Relaxed structures: InW on amorphous ZrO2

The learned potential PET-MAD made the oxide and the electrode by melting and quenching. DFT then relaxed the atoms toward forces of 0.1 eV/Å.

A periodic stack of oxide and electrode (In29O84W29Zr42), relaxed in r2SCAN:
184
Lattice="10.5 0 0 0 10.5 0 0 0 27.5274" pbc="T T T"
O 6.788 5.879 0.044
Zr 3.496 2.99 0.074
Zr 1.123 6.38 0.236
Zr 9.424 9.803 0.651
Zr 10.084 2.819 0.801
O 8.045 8.218 0.8
Zr 6.846 1.587 0.961
O 0.338 8.181 1.013
O 0.49 4.691 1.074
O 3.632 0.97 1.201
O 5.318 3.267 1.183
O 0.276 0.849 1.289
O 8.058 3.35 1.368
O 5.196 8.738 1.397
Zr 6.837 5.003 1.843
O 4.905 6.054 1.808
O 7.765 10.451 1.774
O 2.657 3.151 2.018
O 2.154 6.499 2.101
O 2.629 9.253 2.084
Zr 1.994 0.682 2.418
Zr 7.114 8.632 2.592
Zr 3.887 7.664 2.666
O 5.98 1.46 2.942
O 10.47 3.016 2.923
O 7.651 6.551 2.913
Zr 0.837 8.093 3.024
Zr 1.4 4.578 3.102
Zr 4.441 2.951 3.208
O 9.264 8.588 3.243
O 6.076 4.308 3.649
O 0.111 6.192 3.565
O 0.83 10.085 3.739
O 5.425 8.07 3.916
O 8.653 1.225 4.035
O 3.045 1.427 4.018
O 3.313 4.557 4.07
O 2.555 7.817 4.325
Zr 8.953 6.731 4.603
O 7.413 9.552 4.617
Zr 6.699 1.16 4.816
Zr 9.688 2.845 4.885
Zr 9.644 10.148 4.929
O 8.726 4.793 5.026
O 1.009 3.975 5.073
O 5.063 2.517 5.196
O 10.47 8.124 5.521
Zr 6.59 4.499 5.563
O 7.122 6.698 5.702
O 10.457 1.264 5.804
O 7.608 2.72 5.827
Zr 5.931 8.429 5.842
Zr 3.522 1.074 5.945
O 5.308 10.477 5.882
Zr 2.859 4.401 6.063
Zr 2.1 7.991 6.235
O 4.881 4.956 6.553
O 4.206 7.877 6.628
O 2.489 9.984 6.689
O 2.162 6.084 6.86
O 2.893 2.625 6.975
In 8.378 9.986 8.006
In 4.55 6.345 8.331
In 7.355 7.354 8.676
In 3.291 10.162 8.891
In 8.638 2.121 9.247
In 0.333 10.302 9.647
In 5.802 0.835 9.745
In 7.808 4.77 9.711
In 1.974 7.616 10.015
In 2.229 2.135 10.079
In 0.703 4.808 10.121
In 4.851 4.288 10.528
In 5.908 8.359 10.941
In 9.162 7.389 11.064
W 8.322 10.33 11.13
W 10.305 1.942 11.701
In 3.075 9.87 11.764
W 7.148 2.683 11.935
W 9.3 4.364 12.201
W 4.201 2.029 12.263
W 6.831 5.96 12.301
W 3.774 6.578 12.292
W 2.345 3.871 12.468
W 6.049 0.196 12.581
W 10.463 9.486 12.554
W 1.084 6.571 12.658
W 4.992 4.362 13.412
W 7.73 8.836 13.385
W 8.634 1.356 13.573
W 1.244 1.088 13.678
W 4.912 8.424 13.7
W 9.209 6.704 13.925
W 2.153 8.638 14.111
W 7.766 4.068 14.294
W 0.414 4.471 14.26
W 3.966 0.3 14.406
W 5.869 2.13 14.559
W 3.181 6.139 14.592
W 6.361 6.421 14.672
W 2.904 2.924 14.769
W 9.862 9.736 14.979
W 6.771 10.228 15.305
W 0.561 7.297 15.627
In 0.059 2.208 16.051
W 9.149 5.223 16.098
In 4.981 4.393 16.35
In 1.899 10.399 16.445
In 8.203 8.001 16.531
In 7.767 2.214 16.649
In 5.094 8.489 16.68
In 1.763 4.707 16.804
In 4.434 1.361 17.052
In 2.699 7.511 17.487
In 6.863 5.813 18.111
In 10.439 9.444 18.398
In 10.49 6.488 18.48
In 9.377 3.654 18.643
In 6.238 1.729 19.186
O 6.5 3.454 20.459
O 4.753 5.88 20.76
O 5.595 0.545 20.926
O 8.598 5.647 21.075
Zr 6.768 6.698 21.202
O 7.245 8.588 21.167
O 3.512 2.533 21.318
O 8.138 1.577 21.396
O 1.349 7.481 21.432
Zr 0.158 5.781 21.519
Zr 4.919 3.965 21.593
Zr 8.235 3.549 21.747
O 2.122 4.996 21.672
O 1.601 0.872 21.829
O 10.399 3.641 21.755
O 3.157 9.157 21.866
Zr 0.944 9.456 21.885
Zr 3.37 6.85 22.005
Zr 7.258 10.443 22.046
Zr 3.879 0.51 22.06
Zr 1.722 2.995 22.321
O 9.445 9.68 22.297
O 6.679 4.949 22.55
O 5.34 7.423 22.654
O 4.127 4.884 23.247
O 5.656 2.697 23.282
O 10.236 6.151 23.388
O 5.491 10.323 23.438
O 3.211 1.36 23.851
O 8.645 3.573 23.853
O 0.9 9.15 23.929
O 3.033 7.108 23.975
O 7.871 0.602 24.108
O 1.622 3.595 24.277
Zr 9.336 9.68 24.333
Zr 5.536 8.371 24.39
Zr 6.145 4.487 24.507
O 7.603 8.424 24.454
O 10.334 0.987 24.891
Zr 5.183 1.523 24.938
Zr 3.001 5.079 24.951
Zr 9.709 5.182 25.046
O 7.753 5.732 25.101
Zr 8.627 2.138 25.319
O 4.999 6.021 25.337
O 3.964 9.355 25.291
Zr 2.166 8.364 25.359
Zr 1.774 1.344 25.454
O 4.315 3.501 25.537
O 6.712 2.78 25.714
O 1.4 6.325 25.696
O 3.689 1.303 26.339
O 9.715 3.551 26.33
O 9.354 9.084 26.3
O 5.893 8.113 26.44
Zr 7.911 7.412 26.47
O 1.817 10.08 26.462
O 9.669 6.357 26.739
O 5.871 0.523 27.039
O 1.543 2.544 27.052
O 3.157 5.091 27.165
O 3.114 7.805 27.242
O 8.694 1.3 27.328
Zr 4.826 6.564 27.337
Zr 4.073 9.906 27.467

A periodic stack of oxide and electrode (In29O84W29Zr42), relaxed in r2SCAN:
184
Lattice="10.5 0 0 0 10.5 0 0 0 27.7888" pbc="T T T"
O 2.961 8.799 0.106
O 5.762 10.293 0.05
Zr 6.686 5.853 0.35
Zr 1.846 3.119 0.361
O 2.984 1.332 0.632
Zr 9.296 3.481 0.62
Zr 7.209 1.067 0.764
O 0.505 4.789 0.952
O 2.76 6.533 1.367
O 0.011 7.356 1.481
Zr 8.985 8.863 1.528
O 8.514 5.276 1.587
O 0.132 2.3 1.695
O 7.746 2.865 1.813
Zr 1.919 8.575 1.856
O 3.238 3.451 2.077
O 5.737 5.222 2.07
O 5.702 1.288 2.248
O 0.276 9.809 2.196
O 8.297 0.262 2.39
Zr 3.739 1.474 2.615
O 3.349 9.89 2.597
Zr 3.648 5.332 2.785
Zr 10.437 5.766 2.848
O 7.86 7.878 2.765
Zr 10.297 1.023 3.243
Zr 7.294 4.409 3.208
O 1.811 1.49 3.67
O 2.164 7.909 3.727
O 1.65 5.065 3.763
O 4.519 6.899 3.84
O 5.901 9.61 3.848
Zr 6.901 0.938 4.052
O 6.174 3.064 4.117
O 9.197 4.704 4.06
O 8.78 1.979 4.271
Zr 4.053 8.915 4.342
O 10.208 7.101 4.426
Zr 7.132 8.143 4.642
O 4.203 1.136 4.669
O 3.995 4.41 4.742
O 6.983 5.922 4.804
O 8.131 9.892 4.995
O 0.176 0.183 5.243
Zr 2.109 1.004 5.572
Zr 1.383 7.521 5.643
Zr 1.965 4.33 5.697
O 2.712 9.515 5.725
Zr 4.942 6.074 5.795
O 0.596 2.776 5.874
Zr 5.101 2.79 5.878
Zr 9.02 5.81 5.869
O 5.4 8.038 5.872
O 6.767 1.613 6.035
O 2.946 6.288 6.224
Zr 9.081 2.345 6.262
O 0.513 5.621 6.359
O 8.324 7.681 6.368
O 3.066 2.646 6.474
Zr 9.383 9.592 6.579
O 8.551 4.147 6.849
O 5.507 4.472 6.944
O 0.469 8.523 7.028
O 9.136 0.819 7.511
In 5.843 4.337 9.235
In 6.292 1.495 9.407
In 3.378 1.846 9.726
In 4.024 9.583 9.678
In 4.157 6.578 9.782
In 6.803 8.96 9.87
In 2.072 4.413 10.13
In 0.835 0.738 10.396
In 9.979 3.342 10.352
In 9.561 8.8 10.443
In 8.66 5.768 10.909
In 1.72 7.973 11.063
W 8.568 0.947 11.243
W 7.218 3.218 11.634
W 5.939 5.591 11.966
W 5.973 0.362 12.092
W 4.558 2.872 12.172
W 4.546 8.121 12.264
W 3.3 5.379 12.421
W 7.196 7.782 12.446
W 3.196 0.031 12.455
W 1.908 2.581 12.768
W 0.492 5.025 12.984
W 9.858 7.419 12.951
W 9.757 2.184 13.082
W 0.621 10.22 13.087
W 8.489 9.894 13.296
W 8.327 4.821 13.643
W 7.148 1.952 13.817
W 1.927 7.234 13.768
W 5.682 4.354 14.222
W 4.397 1.609 14.416
W 5.832 9.735 14.389
W 4.738 6.961 14.472
W 2.904 4.28 14.605
W 3.105 9.404 14.722
W 1.591 1.219 14.905
W 8.171 7.771 15.044
W 0.223 8.744 15.306
W 10.474 6.024 15.406
In 9.919 3.254 15.667
In 8.986 0.52 15.87
W 7.79 5.435 15.969
In 6.336 2.377 16.57
In 2.501 7.221 16.584
In 4.856 5.166 16.869
In 3.243 2.4 17.012
In 6.292 7.941 17.031
In 4.637 10.37 17.034
In 1.54 4.603 17.319
In 1.601 10.132 17.463
In 9.596 7.906 17.774
In 9.376 5.099 18.395
In 8.135 2.478 18.789
In 4.07 7.941 18.947
In 0.027 0.973 19.566
In 4.331 4.97 19.689
In 1.792 3.308 19.897
O 7.722 8.685 20.567
O 4.224 9.523 20.672
O 0.711 5.11 21.01
O 1.275 8.289 21.238
Zr 9.566 8.409 21.227
O 5.394 3.822 21.31
Zr 6.051 9.087 21.549
O 8.554 3.355 21.649
Zr 2.142 6.431 21.603
O 9.755 10.421 21.615
O 8.969 6.511 22.03
Zr 2.787 9.628 22.13
Zr 9.795 4.68 22.349
Zr 3.799 3.09 22.436
O 7.034 0.028 22.541
O 2.619 1.242 22.501
O 3.39 7.658 22.681
Zr 6.819 3.357 22.754
O 2.94 4.921 22.778
O 6.221 7.544 22.813
O 5.309 1.858 22.947
O 4.599 9.712 23.269
Zr 8.85 0.119 23.44
O 9.267 8.61 23.405
O 1.044 6.442 23.523
O 1.354 9.788 23.759
O 8.194 4.719 23.908
Zr 8.03 6.853 23.938
O 0.276 3.782 24.024
O 5.442 4.178 23.997
O 7.651 2.028 24.203
Zr 1.585 1.35 24.314
Zr 4.659 7.728 24.327
Zr 5.848 0.511 24.375
O 2.922 3.051 24.487
O 10.071 1.304 24.573
Zr 1.96 4.94 24.62
Zr 0.798 8.11 24.922
O 7.521 9.97 25.1
O 3.919 5.866 25.29
O 9.491 6.875 25.274
O 6.572 7.255 25.297
Zr 9.125 3.073 25.367
O 2.817 8.076 25.425
O 5.037 9.373 25.649
Zr 4.741 3.712 25.788
O 2.427 0.621 25.852
O 5.041 1.665 25.905
O 1.345 6.081 26.262
O 8.988 4.732 26.738
Zr 6.833 8.857 26.685
O 0.387 2.898 26.765
O 0.251 8.402 26.807
O 3.105 4.214 27.037
O 6.141 4.369 27.02
O 8.279 2.181 27.099
Zr 3.252 6.818 27.094
Zr 3.802 10.473 27.075
Zr 10.057 6.477 27.261
O 5.266 7.163 27.598
O 8.093 7.408 27.752
O 8.246 9.946 27.783

A periodic stack of oxide and electrode (In29O84W29Zr42), relaxed in r2SCAN:
184
Lattice="10.5 0 0 0 10.5 0 0 0 27.6045" pbc="T T T"
O 2.573 1.798 -0.001
Zr 3.618 3.707 0.14
Zr 7.249 9.118 0.054
O 5.357 4.938 0.194
Zr 7.227 1.805 0.281
O 9.085 2.991 0.29
O 1.351 7.826 0.418
O 0.504 0.43 0.801
O 2.495 5.205 0.931
O 9.33 8.527 0.871
O 8.322 0.266 0.999
O 3.001 9.963 1.228
O 5.777 10.394 1.162
O 7.683 5.586 1.275
Zr 5.678 6.402 1.569
O 0.887 2.962 1.676
O 10.371 5.486 1.681
O 4.271 7.822 1.768
O 6.94 8.065 2.007
Zr 2.202 1.271 2.105
O 7.08 2.751 2.09
O 3.611 3.105 2.224
Zr 2.123 8.313 2.213
Zr 9.291 3.527 2.34
Zr 8.897 6.868 2.445
Zr 9.696 10.201 2.435
Zr 1.868 4.504 2.888
Zr 5.138 9.379 2.997
Zr 5.43 2.123 3.105
O 10.462 8.152 3.137
O 1.308 10.159 3.067
O 3.937 0.645 3.215
O 9.614 1.683 3.227
O 2.111 6.522 3.24
O 5.566 5.818 3.427
O 8.406 4.926 3.485
O 6.366 0.457 3.777
O 0.145 4.033 4.045
O 3.359 8.707 4.023
O 1.933 1.976 4.172
O 8.756 9.776 4.165
O 8.456 7.085 4.545
O 5.436 3.069 4.788
O 2.739 4.635 4.77
O 5.997 8.605 4.797
Zr 2.336 10.323 4.993
Zr 6.084 6.571 5.146
Zr 0.043 2.165 5.239
Zr 2.49 6.781 5.208
Zr 9.209 5.168 5.295
Zr 10.027 8.482 5.356
Zr 7.279 10.069 5.484
O 0.33 0.185 5.565
O 0.285 6.423 5.674
Zr 3.163 2.914 5.905
O 8.866 3.215 5.931
O 1.613 8.538 5.864
O 4.311 6.63 5.98
O 3.519 0.911 6.083
O 7.195 5.198 6.176
Zr 6.581 3.145 6.444
O 6.997 1.235 6.505
O 1.332 2.903 6.594
O 8.55 8.946 6.627
O 4.701 3.377 7.21
In 2.769 0.028 8.938
In 4.299 2.53 9.285
In 8.374 9.24 9.55
In 10.389 1.012 9.576
In 0.432 5.25 9.909
In 6.722 1.1 10.129
In 5.672 4.403 10.841
In 7.525 6.822 10.85
In 3.792 8.502 10.925
In 8.852 3.217 11.026
In 1.826 2.925 11.473
In 2.93 5.659 11.579
In 1.438 10.225 11.867
In 4.23 1.123 11.953
In 9.448 9.119 12.517
In 9.844 5.934 12.63
In 6.239 9.598 12.606
W 5.282 6.768 12.739
W 6.86 2.191 12.907
W 7.341 4.686 13.147
W 4.5 3.685 13.443
In 9.678 1.614 13.504
W 1.401 7.715 13.546
W 3.374 9.402 13.827
W 1.416 4.508 13.93
W 7.591 7.371 13.902
W 2.26 1.568 14.099
W 3.412 6.4 14.433
W 5.218 1.125 14.795
W 7.935 9.934 14.858
W 0.685 10.075 14.924
W 5.937 5.435 15.163
W 9.921 7.739 15.224
W 7.658 2.828 15.31
W 8.901 5.188 15.386
W 5.195 8.486 15.367
W 0.682 2.834 15.678
W 3.341 3.663 15.656
W 3.159 0.522 16.249
W 1.302 5.749 16.217
W 2.331 8.279 16.195
W 7.452 7.677 16.53
W 6.451 0.005 16.805
In 9.35 0.892 16.772
W 5.526 2.958 16.761
W 4.287 6.212 17.024
W 7.094 5.131 17.403
In 9.746 3.894 17.921
In 9.716 6.842 17.987
In 0.835 9.68 18.097
In 4.315 8.855 18.175
In 1.754 2.302 18.3
W 2.134 6.721 18.404
In 4.45 1.178 18.74
In 7.475 2.284 18.721
In 3.863 4.232 18.852
In 8.223 9.625 19.048
In 6.375 7.218 19.37
O 1.424 6.227 20.411
O 4.577 0.844 20.907
O 2.161 9.394 20.982
O 4.097 3.997 21.112
O 6.872 3.052 21.285
O 9.742 8.023 21.284
Zr 4.158 9.262 21.264
O 0.364 1.246 21.608
Zr 3.054 5.706 21.593
O 4.229 7.248 21.72
Zr 0.388 9.729 21.705
O 9.501 4.426 21.792
Zr 0.045 6.25 21.915
Zr 5.006 2.478 21.991
Zr 7.767 8.214 22.235
O 6.801 6.08 22.306
O 5.984 9.223 22.312
Zr 0.103 2.849 22.628
Zr 7.63 4.184 22.642
O 1.418 4.507 22.714
O 1.603 7.102 22.911
O 8.785 9.852 23.098
O 3.644 9.85 23.28
O 9.136 6.784 23.392
O 3.656 2.268 23.542
O 3.808 5.273 23.521
O 1.083 9.758 23.606
O 8.861 2.518 23.65
O 5.938 3.654 23.659
O 6.396 0.961 23.83
Zr 5.547 6.261 23.885
O 6.921 8.049 24.244
Zr 2.419 0.649 24.319
O 1.218 2.386 24.325
Zr 5.395 9.54 24.378
Zr 8.439 0.641 24.574
Zr 2.439 4.176 24.583
O 4.255 7.722 24.597
Zr 2.168 7.932 24.621
O 7.155 5.563 24.978
Zr 5.52 2.324 25.203
Zr 8.657 7.235 25.287
O 4.243 0.652 25.395
O 2.152 6.053 25.548
O 4.019 3.677 25.747
O 0.266 7.714 25.696
O 10.132 0.859 25.939
O 2.142 9.727 25.947
O 8.718 9.219 25.981
O 7.072 0.585 26.198
O 7.083 3.161 26.25
O 1.374 3.916 26.547
O 9.441 5.621 26.481
O 5.405 9.14 26.532
O 7.235 7.186 26.949
Zr 0.114 9.406 26.907
Zr 7.505 5.016 26.961
Zr 0.433 2.242 27.246
Zr 0.871 5.964 27.239
Zr 4.215 0.054 27.378
O 5.129 2.03 27.53

A periodic stack of oxide and electrode (In29O84W29Zr42), relaxed in r2SCAN:
184
Lattice="10.5 0 0 0 10.5 0 0 0 27.1546" pbc="T T T"
Zr 7.845 5.418 0.063
O 8.249 0.241 0.191
Zr 6.796 1.957 0.187
O 8.687 3.235 0.182
Zr 4.308 6.666 0.288
Zr 4.048 10.103 0.35
O 0.015 1.543 1.064
O 8.48 7.41 1.107
O 5.104 1.327 1.413
O 0.332 4.127 1.363
O 3.597 8.327 1.424
O 0.055 9.296 1.36
O 2.684 0.586 1.565
O 5.986 9.263 1.622
O 0.544 6.789 1.897
O 2.867 3.902 2.124
O 7.933 4.772 2.054
O 5.27 6.281 2.069
O 7.503 1.9 2.196
Zr 9.232 3.041 2.239
Zr 0.895 0.325 2.574
Zr 3.686 2.231 2.718
Zr 1.41 5.114 2.849
Zr 9.515 7.887 2.89
Zr 6.616 0.199 3.005
Zr 4.475 7.888 3.237
O 8.372 9.65 3.238
Zr 6.519 5.232 3.405
O 10.007 1.559 3.627
O 5.127 3.68 3.683
O 2.836 6.552 3.72
O 10.211 4.123 3.802
O 2.082 1.585 3.869
O 7.968 6.778 3.998
O 0.339 9.351 4.047
O 4.96 1.109 4.118
O 5.822 9.109 4.297
O 3.21 9.049 4.432
O 0.092 6.691 4.463
O 5.35 6.486 4.727
O 7.54 4.082 4.816
O 2.154 4.161 4.783
O 7.458 1.094 4.914
Zr 9.169 0.03 5.081
Zr 0.664 2.688 5.084
Zr 1.671 7.876 5.186
Zr 5.989 2.64 5.306
Zr 9.148 5.41 5.427
Zr 3.695 5.275 5.465
Zr 6.887 7.776 5.81
Zr 4.53 10.095 5.76
O 0.081 1.058 6.136
O 8.443 8.989 6.061
O 4.974 4.028 6.332
O 10.208 4.001 6.437
O 2.732 6.725 6.391
O 7.843 6.258 6.643
O 5.132 1.297 6.718
O 5.442 8.752 6.827
In 1.61 10.242 7.581
In 10.354 7.838 7.948
In 3.833 1.81 8.339
In 0.158 4.713 8.499
In 3.008 4.485 9.083
In 9.318 2.011 9.878
W 1.562 1.517 9.992
In 4.18 7.802 10.029
W 0.145 9.813 10.208
In 8.37 7.984 10.431
In 6.102 1.202 10.462
In 1.331 7.183 10.503
In 5.893 4.181 10.963
W 0.926 3.938 11.176
W 3.571 2.231 11.348
In 8.866 5.376 11.386
W 2.385 10.007 11.595
W 8.382 0.015 11.722
W 3.37 5.18 11.816
W 5.096 9.585 12.052
In 5.718 6.735 12.344
W 0.459 1.401 12.433
W 7.853 2.69 12.361
W 10.43 8.685 12.656
W 2.976 7.722 12.903
W 1.002 5.961 13.026
W 7.346 8.784 13.223
W 6.246 0.879 13.505
W 2.036 3.481 13.473
W 5.047 3.276 13.683
W 3.37 1.265 13.789
W 9.713 3.841 13.793
W 9.204 0.476 14.037
W 7.097 4.806 14.008
W 1.428 9.981 14.2
W 3.798 5.549 14.514
In 9.252 6.766 14.523
In 4.324 9.315 15.003
W 1.833 7.44 15.196
W 7.639 2.475 15.256
In 0.412 1.994 15.602
W 0.932 4.997 15.568
In 6.378 7.172 15.593
W 3.095 3.354 15.882
In 7.284 9.981 15.854
W 5.264 1.718 16.043
W 5.79 4.425 16.239
In 10.276 9.162 16.422
In 8.824 4.552 16.773
In 2.631 0.767 17.004
In 3.367 5.858 17.361
In 2.858 8.588 17.788
In 8.11 1.483 17.91
In 5.362 10.111 18.088
In 1.289 3.715 18.162
In 6.387 6.277 18.419
In 8.182 8.83 18.463
In 4.446 2.97 18.616
O 0.733 3.151 20.308
O 5.595 7.124 20.356
O 7.39 2.308 20.509
O 0.666 10.07 20.527
O 7.961 5.725 20.587
O 3.057 1.277 20.868
O 0.437 6.673 21.035
O 5.846 10.163 20.976
Zr 7.676 0.4 21.128
O 3.122 8.271 21.221
Zr 0.962 1.379 21.354
Zr 7.255 4.019 21.421
O 5.271 4.5 21.437
Zr 7.403 7.372 21.426
O 2.732 4.952 21.458
Zr 0.653 4.827 21.636
Zr 1.069 8.509 21.606
Zr 4.21 6.458 21.663
Zr 3.736 3.113 21.816
O 8.538 9.077 21.795
Zr 3.987 10.188 21.78
O 9.53 1.331 22.098
O 9.189 4.223 22.494
O 5.948 6.752 22.838
O 1.836 2.547 22.856
O 2.2 10.128 22.909
O 4.422 1.43 23.07
O 7.297 0.472 23.183
O 6.862 3.305 23.269
O 8.546 7.041 23.335
O 0.325 8.699 23.473
O 0.884 5.276 23.591
O 3.429 7.072 23.623
O 4.747 9.316 23.62
Zr 8.65 2.15 23.809
O 3.876 3.952 23.814
Zr 8.887 9.159 23.891
Zr 9.379 5.46 24.275
Zr 5.656 0.518 24.559
Zr 2.437 8.932 24.621
Zr 2.778 2.116 24.746
Zr 5.491 7.548 24.652
O 9.433 0.438 24.775
O 9.748 3.406 24.918
Zr 2.546 5.573 24.929
O 7.015 8.934 24.95
Zr 5.758 3.914 24.966
O 7.504 5.158 25.149
O 1.369 7.197 25.225
O 7.146 1.994 25.312
O 3.409 0.196 25.472
O 4.628 5.703 25.514
O 4.711 2.276 25.614
O 2.061 3.782 25.779
O 1.069 1.508 25.853
O 4.087 8.29 26.053
O 9.38 8.617 26.061
O 9.801 5.742 26.361
O 1.441 9.317 26.42
O 5.844 0.001 26.546
Zr 10.267 0.051 26.662
Zr 0.274 3.23 26.687
O 6.38 7.059 26.706
O 6.215 3.986 27.078
O 2.455 6.107 27.109
Zr 0.487 7.478 27.083
Zr 7.43 8.9 27.125

A periodic stack of oxide and electrode (In29O84W29Zr42), relaxed in r2SCAN:
184
Lattice="10.5 0 0 0 10.5 0 0 0 26.9033" pbc="T T T"
Zr 1.905 3.303 0.1
Zr 1.907 8.726 0.091
Zr 9.555 0.892 0.206
O 0.297 9.823 0.35
Zr 7.432 3.672 0.501
Zr 9.504 6.563 0.465
O 3.059 4.842 0.712
O 5.78 0.274 0.817
O 3.391 2.073 0.954
O 0.822 7.219 1.004
O 3.442 7.322 1.096
O 0.602 4.585 1.241
O 0.723 1.975 1.302
O 6.013 8.106 1.418
O 2.937 9.897 1.385
O 8.419 5.191 1.527
O 8.384 10.218 1.621
O 5.646 5.319 1.659
O 8.593 2.272 1.813
O 6.143 2.769 1.821
Zr 2.043 5.935 2.143
O 8.855 7.649 2.064
Zr 6.92 0.915 2.477
Zr 2.361 1.184 2.454
Zr 4.231 8.679 2.535
Zr 7.071 6.712 2.604
Zr 10.124 3.395 2.765
Zr 5.258 3.956 3.241
Zr 9.248 9.24 3.345
O 3.353 4.982 3.446
O 5.626 9.963 3.522
O 3.784 2.365 3.609
O 2.642 7.564 3.595
O 1.298 2.586 3.732
O 0.397 5.245 3.678
O 5.287 7.251 3.718
O 0.513 10.42 3.702
O 3.153 10.362 3.842
O 6.995 5.016 3.918
O 8.128 0.177 4.148
O 6.184 2.076 4.244
O 7.721 7.981 4.24
O 9.218 2.664 4.483
O 0.052 8.039 4.666
Zr 4.581 0.929 5.003
Zr 1.826 9.168 4.969
Zr 2.708 3.606 5.166
Zr 3.946 6.523 5.176
O 4.817 4.608 5.335
Zr 6.141 8.711 5.274
Zr 0.263 1.494 5.447
Zr 0.208 6.195 5.44
O 4.016 8.669 5.543
Zr 7.692 1.662 5.747
O 2.216 5.57 5.807
Zr 7.032 5.157 5.938
O 6.167 0.124 6.113
O 8.951 5.73 6.129
O 1.601 0.135 6.203
O 3.674 2.153 6.235
O 1.14 3.057 6.292
O 5.895 6.892 6.254
O 7.143 3.342 6.63
O 9.296 0.988 6.651
In 1.478 7.951 8.237
In 2.37 1.96 8.347
In 4.183 7.231 9.436
In 0.069 10.447 9.444
In 2.981 4.411 9.702
In 5.039 1.466 9.822
In 6.199 4.221 10.14
In 2.993 9.905 10.256
In 6.507 9.556 10.691
In 9.146 2.348 10.757
In 1.583 7.065 11.126
In 9.601 5.303 11.32
In 1.454 1.589 11.698
W 4.333 5.774 11.936
In 7.61 7.304 12.139
In 6.794 1.531 12.238
W 4.013 3.073 12.181
W 4.278 8.316 12.257
W 1.848 4.401 12.578
In 9.468 9.841 12.581
W 4.035 0.385 13.035
In 6.801 4.36 13.178
W 1.805 9.728 13.694
W 2.745 6.885 13.823
In 9.9 3.649 13.935
In 10.451 7.024 14.022
W 5.628 6.805 14.21
W 6.418 9.69 14.223
W 2.211 2.49 14.323
W 4.021 4.627 14.38
W 5.107 2.187 14.562
W 4.181 8.895 14.988
In 7.865 1.878 15.245
W 7.958 6.289 15.317
In 0.049 0.752 15.402
W 1.726 4.95 15.747
W 2.879 0.492 15.964
W 1.798 8.31 16.021
W 6.153 4.552 16.084
In 9.008 8.991 16.115
W 5.55 0.44 16.373
W 6.368 8.014 16.501
W 3.869 6.352 16.614
W 3.876 3.256 16.762
In 9.537 3.944 16.915
W 1.603 2.451 17.407
In 10.38 6.665 17.494
W 4.002 9.217 17.755
In 6.47 2.536 18.189
In 7.615 5.866 18.245
In 1.131 10.06 18.255
W 3.726 1.209 18.526
W 2.064 4.735 18.507
In 9.517 1.46 18.641
W 2.473 7.434 18.589
W 4.652 4.97 18.679
In 6.996 9.901 18.707
W 5.327 7.429 19.033
O 6.289 1.994 20.38
O 9.834 7.311 20.368
O 3.368 1.116 20.458
O 1.425 4.71 20.587
O 2.058 7.802 20.563
O 10.184 2.236 20.805
O 4.765 5.168 20.833
Zr 1.657 2.496 20.863
O 8.383 4.302 20.93
O 6.163 7.416 20.919
Zr 3.261 9.504 21.092
Zr 9.976 5.577 21.338
O 5.214 10.043 21.318
Zr 8.116 2.273 21.363
Zr 3.064 6.124 21.352
Zr 6.703 5.415 21.561
Zr 0.057 8.735 21.571
Zr 6.923 9.119 21.709
O 8.851 9.801 21.713
O 1.4 10.304 21.667
Zr 5.075 1.572 22
O 3.475 3.011 21.96
O 6.454 3.412 22.415
O 8.363 6.457 22.47
O 3.713 7.876 22.513
O 0.678 7.063 22.598
O 6.953 0.667 22.678
O 1.327 2.296 23.108
O 10.478 4.674 23.099
O 3.46 10.458 23.111
O 8.966 1.944 23.209
O 2.702 5.303 23.189
O 6.093 5.824 23.51
O 10.449 9.509 23.671
O 7.41 8.658 23.805
Zr 1.473 0.393 23.858
Zr 2.984 3.385 23.885
Zr 8.645 10.494 23.896
O 4.804 2.256 24.055
Zr 1.119 6.105 24.28
Zr 9.871 3.243 24.443
Zr 6.145 3.9 24.416
O 8.154 4.36 24.375
Zr 3.914 8.689 24.368
Zr 7.781 6.59 24.475
O 10.413 1.172 25.163
O 1.283 4.144 25.236
O 4.267 4.518 25.298
O 9.852 6.285 25.341
O 2.466 7.311 25.318
O 2.442 9.792 25.338
O 5.175 10.144 25.309
O 2.702 1.981 25.463
O 5.232 7.657 25.67
O 8.061 0.028 25.862
O 6.293 2.577 26.071
O 6.649 5.276 26.135
Zr 4.655 1.386 26.163
O 9.136 2.994 26.419
O 8.011 7.639 26.372
Zr 6.586 9.16 26.571
Zr 4.701 5.934 26.745
